Relaxed crystal structures

La2HfTe5 (Pnma), relaxed in r2SCAN+rVV10:
{"group": "Pnma", "cell": {"a": 12.878, "b": 9.163, "c": 8.291}, "sites": [["La", "8d", 0.1725, 0.9974, 0.0578], ["Hf", "4c", 0.0086, 0.25, 0.5762], ["Te", "8d", 0.4267, 0.0379, 0.1766], ["Te", "4c", 0.1896, 0.25, 0.3569], ["Te", "4c", 0.5071, 0.25, 0.5571], ["Te", "4c", 0.2907, 0.25, 0.8413]]}

MgTh2O2Te3 (I4/mmm), relaxed in r2SCAN+rVV10:
{"group": "I4/mmm", "cell": {"a": 4.078, "c": 23.141}, "sites": [["Mg", "2a", 0, 0, 0], ["Te", "2b", 0, 0, 0.5], ["Te", "4e", 0, 0, 0.1273], ["Th", "4e", 0, 0, 0.3062], ["O", "4d", 0, 0.5, 0.25]]}

Th3ON2Te2 (P-4m2), relaxed in r2SCAN+rVV10:
{"group": "P-4m2", "cell": {"a": 4.109, "c": 20.954}, "sites": [["N", "1a", 0, 0, 0], ["N", "1b", 0.5, 0.5, 0], ["Th", "2g", 0, 0.5, 0.0542], ["Te", "2g", 0, 0.5, 0.8442], ["Th", "2g", 0, 0.5, 0.2582], ["N", "2e", 0, 0, 0.3078], ["O", "2f", 0.5, 0.5, 0.3076], ["Th", "2g", 0, 0.5, 0.6266], ["Te", "2g", 0, 0.5, 0.4447]]}

NaTh2O2Te2Cl (I4/mmm), relaxed in r2SCAN+rVV10:
{"group": "I4/mmm", "cell": {"a": 4.006, "c": 24.577}, "sites": [["Na", "2a", 0, 0, 0], ["Cl", "2b", 0, 0, 0.5], ["Te", "4e", 0, 0, 0.1301], ["Th", "4e", 0, 0, 0.304], ["O", "4d", 0, 0.5, 0.25]]}

KTh2O2Te2Cl (P4/nmm), relaxed in r2SCAN+rVV10:
{"group": "P4/nmm", "origin": 2, "cell": {"a": 4.12, "c": 23.336}, "sites": [["Te", "2c", 0.25, 0.25, 0.0462], ["Th", "2c", 0.25, 0.25, 0.8895], ["O", "4f", 0.75, 0.25, 0.1654], ["Th", "2c", 0.25, 0.25, 0.2201], ["Te", "2c", 0.25, 0.25, 0.7127], ["K", "2c", 0.25, 0.25, 0.5619], ["Cl", "2c", 0.25, 0.25, 0.4268]]}
